Relaxed structures: amorphous Si50La40Ti10 oxide

A learned potential made each cell by melting and quenching, and DFT then relaxed it at 0 K.

A cell of the glass, with its volume free (La14O65Si18Ti4), relaxed in r2SCAN+rVV10:
101
Lattice="11.5009 0 0 0 11.5009 0 0 0 11.5009" pbc="T T T"
O 6.897 3.905 0.334
O 6.44 8.793 0.255
La 7.524 6.373 0.416
La 9.94 0.2 0.632
Ti 1.809 11.235 0.596
Si 5.597 3.024 0.687
O 3.391 0.469 0.83
Si 10.492 3.993 0.803
O 0.058 9.814 0.844
O 9.582 5.347 0.905
O 0.694 1.018 1.082
O 1.633 7.693 1.088
O 9.948 2.601 1.433
O 4.407 3.795 1.47
La 4.714 10.276 1.513
La 3.769 6.021 1.714
O 5.907 1.79 1.761
O 0.247 4.448 1.816
Si 0.883 8.959 1.921
O 8.122 0.251 1.989
O 5.987 6.255 2.349
O 2.034 10.105 2.324
Si 7.027 1.078 2.723
O 8.448 7.335 2.742
O 3.996 8.23 2.857
La 0.44 2.34 3
La 10.529 6.196 3.043
O 0.24 8.32 3.232
O 8.332 4.898 3.455
O 6.035 0.073 3.614
O 7.393 2.316 3.742
Ti 7.2 6.54 3.673
O 3.128 5.085 3.791
O 11.232 0.158 3.942
O 2.509 1.183 3.852
La 4.672 2.974 3.879
Si 8.465 3.472 4.207
O 6.247 8.504 4.238
O 9.968 2.934 4.265
Si 4.597 8.338 4.346
O 8.494 10.42 4.506
La 1.709 10.273 4.688
O 5.896 4.673 4.773
Ti 6.764 10.272 4.819
Si 3.15 5.889 5.196
O 4.338 7.004 5.22
O 4.067 9.631 5.179
Ti 10.039 11.175 5.153
Si 2.381 1.723 5.402
O 1.155 2.794 5.405
O 10.862 5.587 5.391
O 1.762 6.758 5.469
O 7.532 6.455 5.637
O 3.841 2.252 5.815
O 8.099 3.794 5.812
O 11.094 9.787 5.896
Si 6.911 4.963 5.982
O 1.97 0.447 6.334
Si 0.459 6.268 6.344
O 3.363 4.906 6.437
O 9.705 0.811 6.482
O 6.54 10.564 6.519
La 10.619 3.271 6.564
O 11.357 7.519 7.181
Si 10.628 8.957 7.235
O 0.955 5.11 7.411
O 9.039 8.987 7.387
O 6.431 5.051 7.5
Si 2.539 4.746 7.834
La 4.562 9.84 7.767
La 7.334 7.391 8.034
O 2.274 9.946 8.108
La 8.557 11.323 8.432
O 0.096 2.31 8.539
O 2.779 3.354 8.521
O 11.143 9.829 8.529
La 2.184 1.239 8.587
O 9.276 3.422 8.631
O 4.932 7.673 8.674
O 3.013 5.937 8.801
O 4.376 0.327 9.075
O 6.849 1.335 9.081
O 6.688 9.658 9.109
Si 1.126 9.801 9.223
La 7.049 3.869 9.387
Si 10.39 2.668 9.567
Si 4.295 6.504 9.603
O 7.995 6.172 9.69
Si 5.572 0.913 9.979
O 1.26 8.364 9.992
O 9.736 1.267 10.067
O 1.207 11.12 10.196
O 5.343 5.531 10.311
Si 6.966 9.895 10.707
O 8.52 10.325 10.715
O 5.152 2.287 10.779
O 10.909 3.662 10.752
O 3.477 7.085 10.955
O 6.01 11.248 11.082
Si 2.329 8.202 11.18
O 3.089 9.583 11.432

A cell of the glass, with its volume free (La14O63Si18Ti3), relaxed in r2SCAN+rVV10:
98
Lattice="11.1164 0 0 0 11.1164 0 0 0 11.1164" pbc="T T T"
O 8.892 4.277 0.081
Ti 5.492 0.042 0.235
O 0.039 5.506 0.163
O 2.747 8.403 0.168
O 3.078 5.872 0.26
La 0.143 8.045 0.34
O 9.347 9.367 0.402
O 4.603 1.527 0.542
La 6.677 3.053 0.542
Si 3.393 4.361 0.908
O 7.016 0.791 1.177
Si 3.396 7.222 1.172
Si 7.965 9.033 1.168
O 4.963 4.355 1.283
O 0.865 10.287 1.312
O 4.965 7.293 1.45
O 7.7 7.469 1.503
La 10.784 3.711 1.737
O 4.662 10.26 1.723
O 0.933 1.708 1.818
O 9.679 0.807 2.028
O 2.345 4.15 2.134
Si 0.119 0.328 2.187
O 2.498 7.236 2.517
O 10.633 7.738 2.52
O 7.873 9.855 2.566
Ti 7.924 0.569 2.667
O 7.869 2.751 2.752
Si 4.919 10.33 3.296
O 0.118 5.336 3.495
Si 10.243 6.632 3.627
La 6.615 7.036 3.577
O 5.972 0.391 3.706
O 0.264 10.951 3.74
La 1.472 8.928 3.818
O 8.775 6.107 3.978
O 5.51 8.992 4.005
La 2.479 5.078 4.173
O 3.475 10.536 4.16
Si 8.074 2.69 4.36
O 5.029 5.404 4.555
O 8.262 1.056 4.657
O 9.523 3.208 4.836
O 10.743 7.57 4.971
O 6.772 3.363 5.108
O 8.387 8.868 5.054
O 1.541 2.451 5.37
O 3.964 3.312 5.362
Si 5.376 4.133 5.476
O 2.596 7.265 5.527
La 6.825 10.41 5.642
La 10.852 1.015 5.703
Si 3.342 10.628 5.845
Si 9.671 8.428 5.889
O 6.602 7.043 6.067
O 1.81 10.149 6.089
Si 2.869 2.45 6.293
O 1.076 5.288 6.334
O 3.614 1.003 6.365
O 4.54 9.755 6.492
La 9.994 4.695 6.558
O 10.255 9.734 6.654
Si 1.715 6.705 6.798
O 9.157 7.312 7.014
O 5.483 4.45 7.091
La 4.573 7.562 7.188
Si 7.615 6.876 7.286
O 0.664 7.771 7.35
O 10.429 2.584 7.51
O 7.59 0.018 7.745
O 7.811 5.287 7.667
O 2.679 3.025 7.763
Ti 0.793 9.558 7.928
O 7.41 2.745 7.99
O 2.762 6.315 7.987
O 0.399 0.39 8.154
Si 6.674 4.185 8.176
O 6.991 7.757 8.474
Si 7.638 1.296 8.737
O 2.466 9.253 8.72
Si 10.694 1.657 8.822
O 10.399 4.94 8.901
La 1.681 4.473 9.163
La 8.667 9.402 9.271
O 9.181 1.187 9.363
O 10.944 9.221 9.394
O 4.63 7.949 9.538
O 6.236 4.551 9.662
O 6.549 1.161 9.898
Si 3.502 9.013 9.937
O 0.456 2.301 10.013
O 9.054 6.851 10.224
Si 9.765 5.39 10.339
O 4.051 10.503 10.257
La 6.386 6.798 10.749
O 2.887 3.376 10.839
La 2.339 1.107 11.078
O 6.866 9.404 11.084

A cell of the glass, with its volume free (La14O63Si17Ti4), relaxed in r2SCAN+rVV10:
98
Lattice="11.0659 0 0 0 11.0659 0 0 0 11.0659" pbc="T T T"
Si 3.357 0.334 0.013
O 9.018 1.771 0.039
O 10.612 4.707 0.074
O 6.597 0.232 0.199
O 1.409 2.906 0.231
O 4.271 4.933 0.307
O 1.798 5.951 0.393
O 3.988 7.612 0.362
O 4.285 1.546 0.548
O 11.012 10.475 0.603
O 7.091 5.721 0.691
Si 3.328 6.174 0.863
La 8.56 10.279 0.965
O 6.583 3.064 1.143
O 7.049 8.532 1.065
O 2.487 10.64 1.107
La 10.552 6.527 1.413
La 10.465 2.608 1.585
Si 7.254 4.475 1.653
Si 1.055 10.212 1.749
O 8.78 4.262 2.15
O 1.066 8.681 2.28
O 3.673 6.22 2.423
La 4.492 3.014 2.709
La 5.906 7.382 2.656
O 9.249 0.856 2.755
O 0.86 0.353 2.885
O 6.363 4.816 2.994
O 1.615 2.911 3.263
O 0.929 5.524 3.416
O 8.66 6.917 3.444
O 9.439 9.456 3.399
O 3.375 1 3.496
O 4.464 8.861 3.642
Si 1.843 1.339 3.755
La 2.45 7.508 3.967
Si 9.196 10.987 4.052
O 5.892 1.757 4.151
O 10.431 3.505 4.237
Si 0.884 4.127 4.206
Si 9.251 8.112 4.332
O 3.806 4.068 4.476
La 8.235 4.619 4.531
O 7.678 11.056 4.627
O 10.663 7.615 5.015
La 4.513 10.635 4.994
O 4.625 6.53 5.17
O 2.155 9.691 5.209
O 10.217 0.066 5.311
O 1.429 1.243 5.31
Si 6.995 1.358 5.252
Si 4.659 4.93 5.499
O 8.279 8.68 5.478
O 8.14 2.43 5.652
O 1.331 4.058 5.792
O 6.147 4.38 5.871
Ti 0.857 10.572 5.999
O 1.759 7.047 6.408
La 10.52 2.48 6.542
Si 0.26 7.586 6.53
O 5.846 8.704 6.534
O 6.229 0.843 6.597
O 9.306 4.571 6.673
O 7.795 6.59 6.72
Si 7.38 8.199 6.731
O 3.816 4.91 6.929
O 0.156 9.11 7.071
La 3.989 7.236 7.443
Ti 2.288 3.923 7.473
O 2.919 2.245 7.567
Si 9.058 5.869 7.577
O 10.386 6.81 7.627
O 3.802 10.806 7.571
O 1.124 0.31 7.694
La 7.021 3.606 7.918
Si 2.66 0.735 8.135
O 7.815 8.768 8.177
O 9.292 2.286 8.423
O 0.749 3.843 8.463
La 6.116 10.502 8.476
O 8.408 5.441 8.964
O 5.437 5.659 8.995
O 2.933 4.667 9.246
O 5.155 8.338 9.217
O 7.108 1.59 9.277
O 2.479 8.496 9.391
La 11.03 9.354 9.515
O 9.069 10.806 9.506
Si 8.757 1.33 9.585
O 5.23 3.158 9.606
O 2.527 0.767 9.759
Si 4.492 4.598 9.772
La 7.278 7.247 10.136
Si 3.871 8.662 10.179
Ti 1.137 4.311 10.353
O 4.322 10.195 10.539
Ti 6.067 1.856 10.942
O 9.73 8.021 10.873

A cell of the glass, with its volume free (La14O63Si18Ti3), relaxed in r2SCAN+rVV10:
98
Lattice="11.1405 0 0 0 11.1405 0 0 0 11.1405" pbc="T T T"
O 7.492 2.618 0.001
O 4.632 3.031 0.061
O 10.834 2.359 0.207
Si 5.996 2.2 0.297
O 10.169 5.512 0.508
Ti 7.603 8.772 0.61
La 4.203 10.158 0.812
O 2.684 5.518 1.072
O 5.857 5.488 1.109
O 2.973 8.155 1.087
O 7.736 10.304 1.462
O 3.057 1.159 1.742
O 9.008 7.801 1.656
Si 10.781 1.997 1.761
O 5.896 1.9 1.947
O 6.109 8.158 1.88
Si 2.83 6.816 1.996
O 0.481 0.606 2.089
O 9.294 1.643 2.235
La 4.033 3.621 2.327
Si 5.794 6.644 2.29
O 0.218 3.21 2.745
La 9.472 5.731 2.726
Si 1.969 0.586 2.766
O 4.259 6.56 2.887
O 5.208 10.602 2.919
O 1.724 7.013 3.157
Si 5.701 0.963 3.277
O 6.924 6.319 3.439
O 2.242 10.291 3.454
O 8.074 4.078 3.792
La 0.279 8.764 3.772
La 7.234 9.423 3.856
O 2.329 4.18 4.032
O 7.084 0.686 4.092
O 1.811 1.586 4.096
Si 1.183 3.09 4.078
O 4.611 1.697 4.203
O 5.378 4.368 4.28
Si 6.849 4.964 4.46
O 10.052 6.999 4.494
La 8.834 2.012 4.554
O 9.51 10.105 4.825
La 3.022 6.237 5.221
O 0.09 3.113 5.298
La 3.656 11.134 5.478
O 5.299 9.442 5.586
O 1.461 7.977 5.692
O 7.412 8.088 5.819
O 5.035 6.807 5.947
O 7.351 5.288 5.962
O 0.5 10.217 6.315
Si 5.873 8.115 6.367
Si 9.98 10.313 6.371
O 7.612 2.408 6.711
O 1.376 4.926 6.652
La 9.153 6.733 6.719
O 9.478 0.683 6.76
Si 0.224 3.744 6.824
Si 1.403 8.956 6.966
O 9.986 4.473 7.179
O 2.892 9.502 7.278
La 5.92 4.073 7.503
O 9.543 9.214 7.473
O 3.008 0.711 7.643
Si 8.431 1.504 7.757
O 3.542 3.988 7.779
O 2.892 6.58 7.882
O 0.721 2.776 7.99
Si 2.373 5.081 7.99
O 5.982 8.102 8.011
O 0.788 8.441 8.351
O 5.083 10.601 8.364
O 7.478 0.412 8.572
O 5.316 2.078 8.565
Si 3.426 10.471 8.585
Si 5.921 0.675 9.001
O 9.172 2.208 8.967
O 9.667 6.488 9.142
La 2.77 2.276 9.341
Ti 10.392 9.254 9.312
O 1.588 4.865 9.404
Si 5.269 8.275 9.442
O 6.634 4.783 9.535
O 3.743 8.887 9.486
O 10.678 10.89 9.625
La 10.289 4.07 9.675
O 2.979 11.135 10.034
O 5.037 6.784 10.121
La 2.097 7.151 10.14
O 8.813 9.098 10.347
Si 6.309 5.862 10.65
O 6.075 9.141 10.552
O 5.856 0.683 10.679
O 0.005 8.118 10.771
O 7.585 6.817 10.932
Ti 9.603 7.042 10.866
La 8.841 0.711 10.962

A cell of the glass, with its volume free (La14O63Si17Ti4), relaxed in r2SCAN+rVV10:
98
Lattice="11.1267 0 0 0 11.1267 0 0 0 11.1267" pbc="T T T"
Si 7.385 5.071 0.368
La 2.766 5.466 0.804
O 1.714 9.624 0.869
O 2.085 3.086 0.977
Si 8.833 8.87 0.989
Si 1.839 0.049 1.079
O 8.705 4.528 1.175
O 6.625 6.082 1.343
O 9.636 7.522 1.289
Ti 5.76 7.74 1.39
O 9.302 1.985 1.489
O 4.769 9.813 1.544
O 9.669 10.165 1.563
O 7.389 8.966 1.706
O 0.57 0.811 1.756
O 1.215 6.908 1.762
O 4.17 7.086 1.894
O 3.035 0.486 2.185
Si 8.845 3.367 2.27
Ti 9.962 0.521 2.472
O 5.626 1.088 2.537
Si 4.53 11.007 2.613
La 2.678 8.505 2.895
O 7.446 2.928 2.968
O 3.019 4.388 3.115
O 8.044 0.271 3.339
La 1.677 2.543 3.286
O 9.952 3.914 3.326
La 10.637 6.825 3.299
Si 6.895 1.47 3.507
O 6.037 7.997 3.704
O 0.527 9.039 3.664
Ti 7.476 9.344 3.794
O 8.839 8.328 4.056
O 4.425 10.365 4.058
O 10.574 1.052 4.173
Si 3.236 5.262 4.461
O 4.831 5.673 4.508
O 2.21 6.52 4.464
Si 5.959 6.797 4.826
Si 10.117 3.964 5.05
O 7.326 5.963 4.994
O 6.568 1.653 5.056
O 0.533 3.482 5.137
O 1.913 1.071 5.238
Si 0.719 9.096 5.286
O 10.107 5.538 5.417
O 7.265 9.841 5.507
Si 0.361 0.787 5.568
O 2.298 9.047 5.62
O 8.881 3.132 5.675
O 2.991 4.4 5.813
O 10.957 7.857 5.827
O 11.045 10.376 5.89
La 6.609 3.89 6.113
La 4.586 9.636 6.245
La 8.584 0.71 6.337
O 5.669 7.493 6.281
La 8.669 7.477 6.452
La 1.227 6.245 6.777
O 10.939 1.541 6.86
O 4.507 2.109 7.104
La 2.18 2.705 7.108
O 7.806 5.5 7.66
O 7.145 1.998 7.776
O 5.544 10.936 7.921
Si 5.599 1.41 8.027
O 0.746 4.33 8.039
O 3.328 6.544 8.006
O 5.504 4.372 8.251
O 1.241 8.086 8.443
O 7.472 8.627 8.394
O 9.967 6.616 8.578
O 3.878 8.965 8.603
O 8.869 10.979 8.572
La 5.664 6.777 8.749
Si 8.839 5.526 8.906
Si 2.762 7.788 8.892
O 9.535 4.06 9.325
Si 8.077 9.777 9.349
Si 0.084 4.136 9.492
O 3.097 3.08 9.643
O 5.483 1.713 9.667
Ti 4.986 3.717 9.779
O 0.522 2.606 9.978
La 8.024 1.743 10.054
O 7.879 5.932 10.188
La 4.79 10.289 10.278
O 7.111 10.698 10.337
O 4.692 5.272 10.549
O 2.675 7.434 10.466
O 9.035 9.024 10.485
O 0.561 5.24 10.556
Si 2.01 2.419 10.657
La 0.265 7.652 10.651
O 2.302 0.789 10.795
O 5.661 8.122 10.77
O 6.727 3.679 10.894

A cell of the glass, with its volume free (La14O63Si18Ti3), relaxed in r2SCAN+rVV10:
98
Lattice="11.0897 0 0 0 11.0897 0 0 0 11.0897" pbc="T T T"
O 3.968 6.199 0.031
O 8.413 4.371 0.241
O 6.549 6.71 0.381
O 0.708 8.723 0.37
O 8.331 8.762 0.441
O 5.6 4.236 0.534
La 2.931 9.42 0.705
Si 5.315 2.608 0.757
Ti 0.523 3.224 0.811
O 1.592 4.904 0.787
Si 5.317 5.79 0.906
O 3.702 2.392 0.976
O 9.79 2.406 1.301
Si 8.973 3.805 1.726
La 0.175 7.08 1.679
La 9.114 10.684 1.681
O 6.326 1.961 1.77
O 2.428 0.149 2.018
O 10.375 4.659 2.049
Si 2.876 1.686 2.231
O 2.503 7.445 2.163
O 1.511 2.658 2.366
O 5.076 6.001 2.486
O 4.759 8.746 2.632
O 7.022 10.381 2.625
O 7.846 4.068 2.813
O 10.314 8.913 2.994
Ti 3.781 7.194 3.334
Si 6.087 9.327 3.421
O 3.918 1.697 3.462
La 6.498 1.615 3.971
O 2.568 5.544 4.045
La 0.579 4.182 4.057
O 6.894 8.084 4.125
O 8.93 2.177 4.462
La 7.123 5.609 4.467
Si 10.377 9.403 4.512
O 9.601 10.816 4.55
O 5.579 10.237 4.708
O 3.043 8.36 4.752
O 9.579 5.778 4.878
La 3.296 0.074 5.048
O 0.816 9.645 5.074
O 1.499 1.732 5.178
O 4.761 6.24 5.17
O 0.641 7.079 5.182
Si 3.446 5.328 5.405
Si 9.261 1.032 5.485
Si 1.662 8.294 5.549
O 6.317 3.634 5.576
O 3.678 3.742 5.606
O 9.577 8.429 5.571
O 4.949 1.449 5.875
Si 10.181 6.892 5.869
O 0.152 3.733 6.219
O 7.88 0.588 6.302
Si 4.978 3.004 6.266
La 7.03 9.069 6.343
Si 0.684 2.199 6.453
O 10.412 1.253 6.631
O 2.638 5.782 6.751
O 7.678 6.76 6.759
O 1.94 8.505 7.136
O 10.465 6.721 7.442
O 3.256 10.842 7.606
O 5.262 8.645 7.707
O 1.326 2.28 7.934
O 4.903 3.137 7.871
Si 7.831 0.393 7.985
La 0.842 4.975 8.144
Si 2.254 9.719 8.223
O 8.834 10.246 8.202
Si 7.557 6.387 8.309
La 4.018 6.83 8.334
O 6.302 11.05 8.292
O 6.116 5.739 8.637
O 8.293 1.774 8.671
O 0.887 10.31 8.808
O 8.625 5.222 8.879
Ti 4.973 9.987 9.096
La 6.755 3.494 9.19
La 10.58 1.224 9.325
La 3.305 1.918 9.324
O 7.782 7.688 9.278
O 3.175 8.88 9.305
O 2.929 4.262 9.614
O 1.829 6.505 9.707
La 10.237 8.739 9.652
O 10.645 3.967 10.064
O 5.533 2.075 10.343
Si 9.474 5.082 10.309
O 4.007 10.991 10.269
O 5.796 8.989 10.446
Si 2.555 5.42 10.677
O 10.051 6.495 10.748
O 1.2 2.036 10.832
Si 7.106 8.081 10.772
O 9.94 10.823 10.763
